Relaxed structures: Fm-3m LiF(100) on Fm-3m SrS(100)

9 cells of LiF(100) on 4 of SrS(100), with [01-1] along [011]; the film is strained by +1.3% and +1.3% in the plane and −0.6% along its normal. The learned potential PET-MAD placed the film on the substrate, for up to three pairs of terminations. DFT then relaxed up to 6 Å on each side of the interface, with the rest of the substrate held and the rest of the film rigid, and the same atoms of each slab alone.

The interface (81 F, 81 Li, 24 S and 24 Sr atoms), relaxed in r2SCAN+rVV10:
210
Lattice="8.5205 0 0 0 8.5205 0 0 0 48" pbc="T T F"
S 0.004 0.003 7.139
S 4.264 0.003 7.139
S 0.004 4.264 7.139
S 4.264 4.264 7.139
Sr 2.134 2.133 7.185
Sr 6.394 2.133 7.185
Sr 2.134 6.393 7.185
Sr 6.394 6.393 7.185
Sr 0.005 0.004 10.126
Sr 4.265 0.004 10.126
S 2.133 2.134 10.142
S 6.393 2.134 10.142
Sr 0.005 4.264 10.126
Sr 4.265 4.264 10.126
S 2.133 6.395 10.142
S 6.393 6.395 10.142
S 0 0 13.148
S 4.26 0 13.148
Sr 2.13 2.13 13.148
Sr 6.39 2.13 13.148
S 0 4.26 13.148
S 4.26 4.26 13.148
Sr 2.13 6.39 13.148
Sr 6.39 6.39 13.148
Sr 0 0 16.161
Sr 4.26 0 16.161
S 2.13 2.13 16.161
S 6.39 2.13 16.161
Sr 0 4.26 16.161
Sr 4.26 4.26 16.161
S 2.13 6.39 16.161
S 6.39 6.39 16.161
Sr 2.132 2.13 19.142
S 0.001 -0.001 19.171
S 4.262 -0.001 19.17
Sr 6.392 2.13 19.18
S 0.001 4.26 19.172
S 4.262 4.261 19.17
Sr 2.131 6.39 19.18
Sr 6.392 6.39 19.182
S 2.134 2.13 22.072
Sr 0.015 0.012 22.155
Sr 4.251 0.011 22.154
S 6.393 2.129 22.21
Sr 0.015 4.247 22.156
Sr 4.251 4.247 22.153
S 2.133 6.39 22.21
S 6.393 6.39 22.185
Li 2.146 2.124 24.576
F 0.625 0.603 24.737
F 3.668 0.606 24.737
F 0.626 3.644 24.745
F 3.667 3.646 24.739
Li 5.103 2.125 24.902
Li 7.718 2.125 24.914
Li 2.147 5.076 24.912
Li 2.142 7.691 24.905
F 6.41 0.636 25.115
F 6.41 3.614 25.116
F 0.658 6.383 25.118
F 3.636 6.385 25.113
Li 5.058 5.033 25.206
Li 7.761 5.034 25.212
Li 5.059 7.735 25.203
Li 7.759 7.736 25.209
F 6.41 6.385 25.307
F 2.148 2.124 26.831
Li 3.548 0.724 26.94
Li 0.747 3.525 26.945
Li 3.549 3.526 26.946
Li 0.748 0.723 26.953
Li 6.406 0.724 27.033
F 4.954 2.125 26.963
F 7.863 2.124 26.965
Li 6.407 3.525 27.034
F 2.149 4.931 26.965
Li 0.746 6.385 27.035
Li 3.549 6.385 27.032
F 2.148 7.84 26.963
F 4.962 4.939 27.09
F 7.855 4.939 27.093
F 4.963 7.831 27.089
F 7.855 7.831 27.093
Li 6.407 6.386 27.152
F 0.747 0.723 28.988
F 3.55 0.724 28.987
F 6.409 0.724 29.002
Li 2.148 2.125 29.006
Li 4.972 2.124 28.988
Li 7.842 2.125 28.991
F 0.747 3.526 28.988
F 3.55 3.527 28.987
F 6.409 3.526 29.003
Li 4.97 4.947 29.015
Li 7.845 4.946 29.014
Li 2.148 4.95 28.989
F 0.748 6.385 29.003
F 3.55 6.386 29.002
F 6.409 6.385 29.036
Li 2.148 7.82 28.991
Li 4.969 7.824 29.014
Li 7.845 7.822 29.015
Li 0.729 0.705 30.979
Li 3.569 0.705 30.979
Li 6.409 0.705 30.979
F 2.149 2.125 30.979
F 4.989 2.125 30.979
F 7.829 2.125 30.979
Li 0.729 3.545 30.979
Li 3.569 3.545 30.979
Li 6.409 3.545 30.979
F 2.149 4.965 30.979
F 4.989 4.965 30.979
F 7.829 4.965 30.979
Li 0.729 6.385 30.979
Li 3.569 6.385 30.979
Li 6.409 6.385 30.979
F 2.149 7.806 30.979
F 4.989 7.806 30.979
F 7.829 7.806 30.979
F 0.729 0.705 32.951
F 3.569 0.705 32.951
F 6.409 0.705 32.951
Li 2.149 2.125 32.951
Li 4.989 2.125 32.951
Li 7.829 2.125 32.951
F 0.729 3.545 32.951
F 3.569 3.545 32.951
F 6.409 3.545 32.951
Li 2.149 4.965 32.951
Li 4.989 4.965 32.951
Li 7.829 4.965 32.951
F 0.729 6.385 32.951
F 3.569 6.385 32.951
F 6.409 6.385 32.951
Li 2.149 7.806 32.951
Li 4.989 7.806 32.951
Li 7.829 7.806 32.951
Li 0.729 0.705 34.922
Li 3.569 0.705 34.922
Li 6.409 0.705 34.922
F 2.149 2.125 34.922
F 4.989 2.125 34.922
F 7.829 2.125 34.922
Li 0.729 3.545 34.922
Li 3.569 3.545 34.922
Li 6.409 3.545 34.922
F 2.149 4.965 34.922
F 4.989 4.965 34.922
F 7.829 4.965 34.922
Li 0.729 6.385 34.922
Li 3.569 6.385 34.922
Li 6.409 6.385 34.922
F 2.149 7.806 34.922
F 4.989 7.806 34.922
F 7.829 7.806 34.922
F 0.729 0.705 36.894
F 3.569 0.705 36.894
F 6.409 0.705 36.894
Li 2.149 2.125 36.894
Li 4.989 2.125 36.894
Li 7.829 2.125 36.894
F 0.729 3.545 36.894
F 3.569 3.545 36.894
F 6.409 3.545 36.894
Li 2.149 4.965 36.894
Li 4.989 4.965 36.894
Li 7.829 4.965 36.894
F 0.729 6.385 36.894
F 3.569 6.385 36.894
F 6.409 6.385 36.894
Li 2.149 7.806 36.894
Li 4.989 7.806 36.894
Li 7.829 7.806 36.894
Li 0.733 0.707 38.879
Li 3.574 0.707 38.879
Li 6.414 0.707 38.879
F 2.151 2.124 38.867
F 4.991 2.124 38.867
F 7.831 2.124 38.867
Li 0.733 3.547 38.879
Li 3.574 3.547 38.879
Li 6.414 3.547 38.879
F 2.151 4.965 38.867
F 4.991 4.965 38.867
F 7.831 4.965 38.867
Li 0.733 6.388 38.879
Li 3.574 6.388 38.879
Li 6.414 6.388 38.879
F 2.151 7.805 38.867
F 4.991 7.805 38.867
F 7.831 7.805 38.867
Li 2.15 2.123 40.799
Li 4.99 2.123 40.799
Li 7.83 2.123 40.799
Li 2.15 4.963 40.799
Li 4.99 4.963 40.799
Li 7.83 4.963 40.799
Li 2.15 7.804 40.799
Li 4.99 7.804 40.799
Li 7.83 7.804 40.799
F 0.733 0.704 40.88
F 3.573 0.704 40.88
F 6.413 0.704 40.88
F 0.733 3.545 40.88
F 3.573 3.545 40.88
F 6.413 3.545 40.88
F 0.733 6.385 40.88
F 3.573 6.385 40.88
F 6.413 6.385 40.88

The strained slab of Fm-3m LiF(100) alone (81 F and 81 Li atoms), relaxed in r2SCAN+rVV10:
162
Lattice="8.5205 0 0 0 8.5205 0 0 0 30.24" pbc="T T F"
F 0.733 0.705 7.209
F 3.573 0.705 7.208
F 6.413 0.704 7.208
F 0.733 3.544 7.208
F 3.573 3.545 7.207
F 6.413 3.545 7.207
F 0.732 6.385 7.208
F 3.573 6.385 7.207
F 6.413 6.385 7.206
Li 2.151 2.123 7.267
Li 4.991 2.123 7.267
Li 7.832 2.123 7.267
Li 2.151 4.962 7.267
Li 4.992 4.964 7.267
Li 7.831 4.965 7.267
Li 2.151 7.804 7.267
Li 4.992 7.803 7.267
Li 7.83 7.802 7.267
Li 0.731 0.705 9.192
Li 3.569 0.704 9.192
Li 6.41 0.704 9.194
F 2.153 2.125 9.205
F 4.993 2.125 9.205
F 7.833 2.125 9.205
Li 0.731 3.543 9.192
Li 3.57 3.543 9.192
Li 6.411 3.544 9.193
F 2.152 4.965 9.205
F 4.993 4.965 9.205
F 7.832 4.965 9.205
Li 0.73 6.385 9.194
Li 3.57 6.384 9.192
Li 6.41 6.384 9.197
F 2.152 7.805 9.205
F 4.993 7.805 9.205
F 7.832 7.805 9.205
F 0.732 0.705 11.178
F 3.572 0.705 11.178
F 6.412 0.706 11.177
Li 2.15 2.124 11.18
Li 4.99 2.125 11.178
Li 7.83 2.125 11.178
F 0.732 3.545 11.178
F 3.572 3.545 11.178
F 6.412 3.545 11.178
Li 2.149 4.964 11.178
Li 4.989 4.965 11.177
Li 7.83 4.964 11.178
F 0.732 6.386 11.177
F 3.571 6.386 11.178
F 6.412 6.386 11.178
Li 2.149 7.804 11.178
Li 4.989 7.806 11.178
Li 7.83 7.806 11.177
Li 0.73 0.706 13.153
Li 3.57 0.706 13.153
Li 6.41 0.706 13.153
F 2.15 2.126 13.153
F 4.99 2.126 13.153
F 7.831 2.126 13.153
Li 0.73 3.546 13.153
Li 3.57 3.546 13.153
Li 6.41 3.546 13.153
F 2.15 4.966 13.153
F 4.99 4.966 13.153
F 7.831 4.966 13.153
Li 0.73 6.386 13.153
Li 3.57 6.386 13.153
Li 6.41 6.386 13.153
F 2.15 7.806 13.153
F 4.99 7.806 13.153
F 7.831 7.806 13.153
F 0.73 0.706 15.125
F 3.57 0.706 15.125
F 6.41 0.706 15.125
Li 2.15 2.126 15.125
Li 4.99 2.126 15.125
Li 7.831 2.126 15.125
F 0.73 3.546 15.125
F 3.57 3.546 15.125
F 6.41 3.546 15.125
Li 2.15 4.966 15.125
Li 4.99 4.966 15.125
Li 7.831 4.966 15.125
F 0.73 6.386 15.125
F 3.57 6.386 15.125
F 6.41 6.386 15.125
Li 2.15 7.806 15.125
Li 4.99 7.806 15.125
Li 7.831 7.806 15.125
Li 0.73 0.706 17.096
Li 3.57 0.706 17.096
Li 6.41 0.706 17.096
F 2.15 2.126 17.096
F 4.99 2.126 17.096
F 7.831 2.126 17.096
Li 0.73 3.546 17.096
Li 3.57 3.546 17.096
Li 6.41 3.546 17.096
F 2.15 4.966 17.096
F 4.99 4.966 17.096
F 7.831 4.966 17.096
Li 0.73 6.386 17.096
Li 3.57 6.386 17.096
Li 6.41 6.386 17.096
F 2.15 7.806 17.096
F 4.99 7.806 17.096
F 7.831 7.806 17.096
F 0.73 0.706 19.068
F 3.57 0.706 19.068
F 6.41 0.706 19.068
Li 2.15 2.126 19.068
Li 4.99 2.126 19.068
Li 7.831 2.126 19.068
F 0.73 3.546 19.068
F 3.57 3.546 19.068
F 6.41 3.546 19.068
Li 2.15 4.966 19.068
Li 4.99 4.966 19.068
Li 7.831 4.966 19.068
F 0.73 6.386 19.068
F 3.57 6.386 19.068
F 6.41 6.386 19.068
Li 2.15 7.806 19.068
Li 4.99 7.806 19.068
Li 7.831 7.806 19.068
F 2.153 2.125 21.041
F 4.993 2.125 21.041
F 7.833 2.125 21.041
F 2.153 4.965 21.041
F 4.993 4.965 21.041
F 7.833 4.965 21.041
F 2.153 7.806 21.041
F 4.993 7.806 21.041
F 7.833 7.806 21.041
Li 0.735 0.708 21.053
Li 3.575 0.708 21.053
Li 6.415 0.708 21.053
Li 0.735 3.548 21.053
Li 3.575 3.548 21.053
Li 6.415 3.548 21.053
Li 0.735 6.388 21.053
Li 3.575 6.388 21.053
Li 6.415 6.388 21.053
Li 2.151 2.124 22.973
Li 4.992 2.124 22.973
Li 7.832 2.124 22.973
Li 2.151 4.964 22.973
Li 4.992 4.964 22.973
Li 7.832 4.964 22.973
Li 2.151 7.804 22.973
Li 4.992 7.804 22.973
Li 7.832 7.804 22.973
F 0.735 0.705 23.054
F 3.575 0.705 23.054
F 6.415 0.705 23.054
F 0.735 3.546 23.054
F 3.575 3.546 23.054
F 6.415 3.546 23.054
F 0.735 6.386 23.054
F 3.575 6.386 23.054
F 6.415 6.386 23.054
